Relaxed structures: RuAl(110) on LaAlO3(11−20) (rhombohedral perovskite structure)

The metal film is strained to fit the substrate, and the learned potential PET-MAD placed it. DFT then relaxed the substrate's upper half and the film's two nearest planes, with the rest of the film rigid.

The substrate's slab alone (8 Al, 8 La and 24 O atoms), relaxed in r2SCAN+rVV10:
40
Lattice="-0.0136 5.3435 0 -7.5637 0 0 0 0 28.9884" pbc="T T F"
O -3.806 1.671 5.5
O -7.553 3.668 5.5
La -1.898 2.67 6.418
O -1.905 5.341 6.412
La -5.68 2.669 6.457
O -5.687 5.342 6.539
Al -3.764 0.216 6.594
Al -0.032 5.124 6.594
O -0.057 1.429 7.616
O -3.74 3.911 7.615
O -3.719 1.197 8.091
O -0.078 4.144 8.091
O -5.68 2.671 9.063
Al -7.558 2.665 9.187
Al -3.802 2.677 9.187
La -5.687 5.342 9.209
La -1.904 5.342 9.22
O -1.898 2.671 9.292
O -7.461 1.261 10.464
O -3.898 4.082 10.464
O -3.891 1.411 10.614
O -7.468 3.933 10.614
O -1.905 5.343 11.786
Al -3.795 0.005 11.891
La -5.68 2.671 11.869
La -1.899 2.671 11.858
Al -7.565 5.337 11.891
O -5.673 0 12.015
O -0.071 1.473 12.986
O -3.726 3.869 12.986
O -3.733 1.239 13.462
O -0.062 4.102 13.462
Al -0.025 2.452 14.483
O -5.68 2.67 14.538
Al -3.771 2.888 14.483
La -5.687 5.342 14.621
O -1.898 2.671 14.664
La -1.905 5.341 14.659
O -7.547 0.997 15.577
O -3.814 4.343 15.577

The strained film alone (12 Al and 12 Ru atoms), relaxed in r2SCAN+rVV10:
24
Lattice="-0.0136 5.3435 0 -7.5637 0 0 0 0 28.9884" pbc="T T F"
Al -2.043 0.733 17.904
Ru -4.566 1.623 17.884
Al -7.09 2.514 17.904
Ru -2.049 3.405 17.884
Al -4.573 4.295 17.904
Ru -7.096 5.186 17.884
Al -5.824 0.732 19.915
Ru -0.784 1.622 19.926
Al -3.307 2.513 19.915
Ru -5.831 3.404 19.926
Al -0.791 4.294 19.915
Ru -3.314 5.185 19.926
Al -2.042 0.732 21.958
Ru -4.566 1.622 21.958
Al -7.09 2.513 21.958
Ru -2.049 3.404 21.958
Al -4.573 4.294 21.958
Ru -7.096 5.185 21.958
Al -5.824 0.732 24.063
Ru -0.784 1.622 24.063
Al -3.308 2.513 24.063
Ru -5.831 3.404 24.063
Al -0.791 4.294 24.063
Ru -3.314 5.185 24.063
